Relaxed structures from a DFT study of cyclo[CCHCHCHCH] adsorbed on Ni-terminated δ-Ni2Si(100) (axes b < a < c)

They can include metastable forms and reference structures, such as a clean host or a free molecule. Learned potentials proposed many of the starting structures, and made any amorphous part.

A slab (C5H4Ni48Si24), relaxed in rev-vdW-DF2 with the first 32 atoms held:
81
Lattice="10.2355 0 0 -0.551 10.2207 0 0 0 22.5" pbc="T T F"
Ni 0.311 1.679 6
Ni 7.85 4.234 6
Ni 5.154 6.789 6
Ni 2.457 9.344 6
Ni 4.737 0.949 6.646
Ni 2.041 3.504 6.646
Ni 9.58 6.059 6.646
Ni 6.883 8.614 6.646
Si 9.008 0.055 6.872
Si 6.311 2.61 6.872
Si 3.615 5.165 6.872
Si 0.918 7.72 6.872
Si 2.542 1.332 7.232
Si -0.155 3.887 7.232
Si 7.384 6.443 7.232
Si 4.687 8.998 7.232
Ni 8.507 2.226 7.459
Ni 5.81 4.782 7.459
Ni 3.114 7.337 7.459
Ni 0.417 9.892 7.459
Ni 6.777 0.401 8.104
Ni 4.081 2.956 8.104
Ni 1.384 5.511 8.104
Ni 8.923 8.067 8.104
Ni 0.762 2.154 8.508
Ni 8.3 4.709 8.508
Ni 5.604 7.264 8.508
Ni 2.907 9.819 8.508
Ni 9.268 0.329 9.154
Ni 6.571 2.884 9.154
Ni 3.874 5.439 9.154
Ni 1.178 7.994 9.154
Si 4.988 1.228 9.326
Si 7.134 8.873 9.256
Si 2.299 3.781 9.367
Si 9.849 6.321 9.351
Si 8.75 2.495 9.732
Si 6.049 5.021 9.799
Si 3.348 7.583 9.792
Si 0.654 10.138 9.786
Ni 2.78 1.582 9.93
Ni 7.629 6.68 9.911
Ni 4.927 9.259 9.905
Ni 0.084 4.138 9.961
Ni 4.49 3.416 10.534
Ni 1.816 5.951 10.539
Ni 7.196 0.934 10.566
Ni 9.391 8.479 10.565
Ni 0.28 1.694 11.027
Ni 7.902 4.156 11.104
Ni 5.215 6.851 11.052
Ni 2.448 9.38 11.068
Ni 6.892 8.612 11.467
Ni 4.753 0.908 11.561
Ni 1.995 3.441 11.599
Ni 9.524 6.049 11.592
Si 8.965 0.053 11.873
Si 2.558 1.289 12.249
Si 6.265 2.552 12.191
Ni 5.783 4.774 12.221
Si 7.365 6.461 12.249
Ni 3.1 7.297 12.222
Si 0.85 7.637 12.227
Si 4.696 8.974 12.232
Si -0.192 3.866 12.299
Si 3.534 5.07 12.288
Ni 0.382 9.87 12.356
Ni 8.503 2.203 12.612
Ni 6.793 0.325 12.935
Ni 4.068 2.898 12.881
Ni 1.338 5.469 12.883
Ni 8.857 8.092 12.989
C 8.651 0.847 13.986
C 9.223 10.07 14.065
H 0.578 0.258 14.163
C 7.617 0.303 14.844
C 8.791 8.967 14.917
H 6.77 0.868 15.246
H 9.463 8.262 15.412
C 7.492 9.27 15.368
H 6.924 8.665 16.075

A slab (C5H4Ni48Si24), relaxed in rev-vdW-DF2 with the first 32 atoms held:
81
Lattice="10.2355 0 0 -0.551 10.2207 0 0 0 22.5" pbc="T T F"
Ni 0.311 1.679 6
Ni 7.85 4.234 6
Ni 5.154 6.789 6
Ni 2.457 9.344 6
Ni 4.737 0.949 6.646
Ni 2.041 3.504 6.646
Ni 9.58 6.059 6.646
Ni 6.883 8.614 6.646
Si 9.008 0.055 6.872
Si 6.311 2.61 6.872
Si 3.615 5.165 6.872
Si 0.918 7.72 6.872
Si 2.542 1.332 7.232
Si -0.155 3.887 7.232
Si 7.384 6.443 7.232
Si 4.687 8.998 7.232
Ni 8.507 2.226 7.459
Ni 5.81 4.782 7.459
Ni 3.114 7.337 7.459
Ni 0.417 9.892 7.459
Ni 6.777 0.401 8.104
Ni 4.081 2.956 8.104
Ni 1.384 5.511 8.104
Ni 8.923 8.067 8.104
Ni 0.762 2.154 8.508
Ni 8.3 4.709 8.508
Ni 5.604 7.264 8.508
Ni 2.907 9.819 8.508
Ni 9.268 0.329 9.154
Ni 6.571 2.884 9.154
Ni 3.874 5.439 9.154
Ni 1.178 7.994 9.154
Si 4.979 1.218 9.262
Si 9.844 6.328 9.349
Si 7.158 8.877 9.348
Si 2.288 3.782 9.365
Si 8.744 2.467 9.778
Si 6.039 5.039 9.766
Si 3.341 7.568 9.791
Si 0.652 10.133 9.791
Ni 2.773 1.578 9.93
Ni 0.084 4.132 9.948
Ni 7.63 6.694 9.943
Ni 4.938 9.25 9.854
Ni 4.435 3.451 10.544
Ni 1.809 5.954 10.545
Ni 9.359 8.51 10.54
Ni 7.236 0.807 10.612
Ni 7.901 4.292 11.038
Ni 5.226 6.867 11.02
Ni 0.32 1.71 11.068
Ni 2.512 9.367 11.074
Ni 4.782 0.919 11.47
Ni 2.049 3.444 11.618
Ni 9.585 6.045 11.582
Ni 6.872 8.638 11.608
Si 6.275 2.661 11.776
Si 4.665 8.947 12.122
Si 2.568 1.309 12.248
Ni 5.775 4.824 12.202
Ni 3.127 7.256 12.245
Ni 0.424 9.86 12.24
Si 8.424 10.213 12.188
Ni 8.452 2.203 12.269
Si -0.167 3.861 12.272
Si 3.532 5.018 12.344
Si 7.405 6.444 12.274
Si 0.895 7.642 12.289
Ni 1.346 5.46 12.918
Ni 8.929 8.039 12.9
Ni 4.216 2.797 12.992
Ni 6.654 0.363 13.135
C 5.337 1.786 14.189
C 6.742 2.024 14.54
H 7.24 2.992 14.489
H 3.611 10.107 14.507
C 5.117 0.406 14.58
C 7.312 0.849 15.128
C 5.757 10.065 15.155
H 8.324 0.758 15.517
H 5.86 9.061 15.563

A slab (C5H4Ni48Si24), relaxed in rev-vdW-DF2 with the first 32 atoms held:
81
Lattice="10.2355 0 0 -0.551 10.2207 0 0 0 22.5" pbc="T T F"
Ni 0.311 1.679 6
Ni 7.85 4.234 6
Ni 5.154 6.789 6
Ni 2.457 9.344 6
Ni 4.737 0.949 6.646
Ni 2.041 3.504 6.646
Ni 9.58 6.059 6.646
Ni 6.883 8.614 6.646
Si 9.008 0.055 6.872
Si 6.311 2.61 6.872
Si 3.615 5.165 6.872
Si 0.918 7.72 6.872
Si 2.542 1.332 7.232
Si -0.155 3.887 7.232
Si 7.384 6.443 7.232
Si 4.687 8.998 7.232
Ni 8.507 2.226 7.459
Ni 5.81 4.782 7.459
Ni 3.114 7.337 7.459
Ni 0.417 9.892 7.459
Ni 6.777 0.401 8.104
Ni 4.081 2.956 8.104
Ni 1.384 5.511 8.104
Ni 8.923 8.067 8.104
Ni 0.762 2.154 8.508
Ni 8.3 4.709 8.508
Ni 5.604 7.264 8.508
Ni 2.907 9.819 8.508
Ni 9.268 0.329 9.154
Ni 6.571 2.884 9.154
Ni 3.874 5.439 9.154
Ni 1.178 7.994 9.154
Si 4.99 1.222 9.328
Si 2.3 3.771 9.328
Si 9.834 6.334 9.337
Si 7.144 8.883 9.337
Si 8.755 2.462 9.783
Si 6.039 5.023 9.782
Si 3.335 7.597 9.783
Si 0.638 10.126 9.785
Ni 2.779 1.582 9.941
Ni 0.089 4.139 9.91
Ni 7.609 6.68 9.919
Ni 4.926 9.255 9.91
Ni 7.209 0.841 10.527
Ni 1.8 5.966 10.527
Ni 9.31 8.475 10.512
Ni 4.515 3.415 10.598
Ni 7.892 4.253 11.038
Ni 5.17 6.832 11.038
Ni 0.399 1.731 11.078
Ni 2.505 9.435 11.078
Ni 4.683 1.03 11.562
Ni 2.125 3.454 11.562
Ni 9.556 6.024 11.567
Ni 6.849 8.589 11.567
Si 6.317 2.587 12.091
Si 3.592 5.17 12.091
Ni 8.52 2.175 12.231
Si -0.143 3.858 12.207
Ni 5.809 4.781 12.242
Si 7.367 6.425 12.245
Ni 3.062 7.348 12.231
Si 4.657 9.008 12.207
Ni 0.315 9.785 12.166
Si 2.412 1.195 12.312
Si 0.821 7.614 12.314
Si 8.356 10.173 12.314
Ni 6.721 0.387 12.856
Ni 1.373 5.454 12.855
Ni 8.861 8.002 12.907
Ni 4.19 3.072 13.175
C 2.909 1.719 14.064
H 4.777 0.509 14.458
H 1.597 3.519 14.457
C 4.239 1.449 14.576
C 2.566 3.033 14.576
C 4.729 2.606 15.245
C 3.693 3.586 15.245
H 5.705 2.707 15.714
H 3.741 4.566 15.713

A slab (C5H4Ni48Si24), relaxed in rev-vdW-DF2 with the first 32 atoms held:
81
Lattice="10.2355 0 0 -0.551 10.2207 0 0 0 22.5" pbc="T T F"
Ni 0.311 1.679 6
Ni 7.85 4.234 6
Ni 5.154 6.789 6
Ni 2.457 9.344 6
Ni 4.737 0.949 6.646
Ni 2.041 3.504 6.646
Ni 9.58 6.059 6.646
Ni 6.883 8.614 6.646
Si 9.008 0.055 6.872
Si 6.311 2.61 6.872
Si 3.615 5.165 6.872
Si 0.918 7.72 6.872
Si 2.542 1.332 7.232
Si -0.155 3.887 7.232
Si 7.384 6.443 7.232
Si 4.687 8.998 7.232
Ni 8.507 2.226 7.459
Ni 5.81 4.782 7.459
Ni 3.114 7.337 7.459
Ni 0.417 9.892 7.459
Ni 6.777 0.401 8.104
Ni 4.081 2.956 8.104
Ni 1.384 5.511 8.104
Ni 8.923 8.067 8.104
Ni 0.762 2.154 8.508
Ni 8.3 4.709 8.508
Ni 5.604 7.264 8.508
Ni 2.907 9.819 8.508
Ni 9.268 0.329 9.154
Ni 6.571 2.884 9.154
Ni 3.874 5.439 9.154
Ni 1.178 7.994 9.154
Si 2.305 3.773 9.349
Si 9.854 6.322 9.347
Si 7.125 8.884 9.262
Si 4.985 1.226 9.365
Si 8.735 2.484 9.766
Si 6.037 5.013 9.791
Si 3.349 7.578 9.791
Si 0.654 10.133 9.778
Ni 2.781 1.577 9.947
Ni 0.091 4.139 9.943
Ni 7.634 6.695 9.855
Ni 4.919 9.244 9.931
Ni 7.131 0.896 10.544
Ni 4.506 3.399 10.545
Ni 1.821 5.955 10.54
Ni 9.382 8.473 10.612
Ni 0.363 1.737 11.038
Ni 7.923 4.314 11.02
Ni 5.21 6.812 11.075
Ni 2.465 9.376 11.069
Ni 6.929 8.585 11.47
Ni 4.746 0.889 11.619
Ni 2.047 3.49 11.582
Ni 9.569 6.084 11.608
Si 8.972 0.107 11.773
Si 7.363 6.392 12.124
Ni 8.472 2.27 12.201
Ni 5.824 4.701 12.245
Ni 3.122 7.306 12.24
Si 0.887 7.659 12.186
Si 4.715 8.975 12.249
Si 2.53 1.306 12.271
Si 6.229 2.463 12.345
Si -0.134 3.89 12.275
Si 3.592 5.087 12.289
Ni 0.361 9.87 12.27
Ni 4.042 2.905 12.918
Ni 1.391 5.485 12.9
Ni 6.916 0.244 12.992
Ni 8.801 8.03 13.135
C 7.492 9.458 14.189
H 9.947 0.446 14.477
H 6.319 7.56 14.52
C 8.898 9.699 14.532
C 7.274 8.081 14.588
C 9.471 8.527 15.123
C 8.467 7.522 15.16
H 0.25 8.437 15.506
H 8.573 6.52 15.572

A slab (C5H4Ni48Si24), relaxed in rev-vdW-DF2 with the first 32 atoms held:
81
Lattice="10.2355 0 0 -0.551 10.2207 0 0 0 22.5" pbc="T T F"
Ni 0.311 1.679 6
Ni 7.85 4.234 6
Ni 5.154 6.789 6
Ni 2.457 9.344 6
Ni 4.737 0.949 6.646
Ni 2.041 3.504 6.646
Ni 9.58 6.059 6.646
Ni 6.883 8.614 6.646
Si 9.008 0.055 6.872
Si 6.311 2.61 6.872
Si 3.615 5.165 6.872
Si 0.918 7.72 6.872
Si 2.542 1.332 7.232
Si -0.155 3.887 7.232
Si 7.384 6.443 7.232
Si 4.687 8.998 7.232
Ni 8.507 2.226 7.459
Ni 5.81 4.782 7.459
Ni 3.114 7.337 7.459
Ni 0.417 9.892 7.459
Ni 6.777 0.401 8.104
Ni 4.081 2.956 8.104
Ni 1.384 5.511 8.104
Ni 8.923 8.067 8.104
Ni 0.762 2.154 8.508
Ni 8.3 4.709 8.508
Ni 5.604 7.264 8.508
Ni 2.907 9.819 8.508
Ni 9.268 0.329 9.154
Ni 6.571 2.884 9.154
Ni 3.874 5.439 9.154
Ni 1.178 7.994 9.154
Si 9.817 6.332 9.229
Si 4.999 1.222 9.342
Si 2.316 3.771 9.364
Si 7.137 8.879 9.396
Si 8.726 2.468 9.785
Si 6.022 5.018 9.79
Si 3.352 7.561 9.793
Si 0.651 10.142 9.773
Ni 2.78 1.571 9.93
Ni 0.093 4.146 9.857
Ni 4.918 9.244 9.93
Ni 7.607 6.678 9.974
Ni 7.201 0.817 10.533
Ni 4.481 3.384 10.536
Ni 9.315 8.554 10.535
Ni 1.844 5.912 10.611
Ni 0.353 1.737 11.022
Ni 2.514 9.37 11.046
Ni 7.862 4.286 11.071
Ni 5.198 6.838 11.06
Ni 9.589 6.079 11.407
Ni 4.733 0.935 11.57
Ni 1.987 3.492 11.609
Ni 6.887 8.491 11.66
Si 0.942 7.72 11.97
Si -0.211 3.893 12.124
Ni 8.484 2.185 12.2
Ni 5.71 4.758 12.207
Ni 0.403 9.918 12.205
Si 8.377 10.186 12.223
Si 2.548 1.324 12.257
Si 6.254 2.558 12.281
Ni 3.12 7.288 12.273
Si 4.689 8.982 12.261
Si 3.452 5.067 12.381
Si 7.409 6.302 12.418
Ni 6.748 0.362 12.884
Ni 4.045 2.91 12.909
Ni 9.084 8.044 12.878
Ni 1.148 5.558 13.026
C 8.551 6.334 13.95
C 9.632 5.307 14.181
H 9.3 4.272 14.349
C 8.885 7.433 14.827
C 0.375 5.897 15.069
H 8.21 8.24 15.122
C -0.093 7.171 15.446
H 1.153 5.345 15.599
H 0.403 7.841 16.148
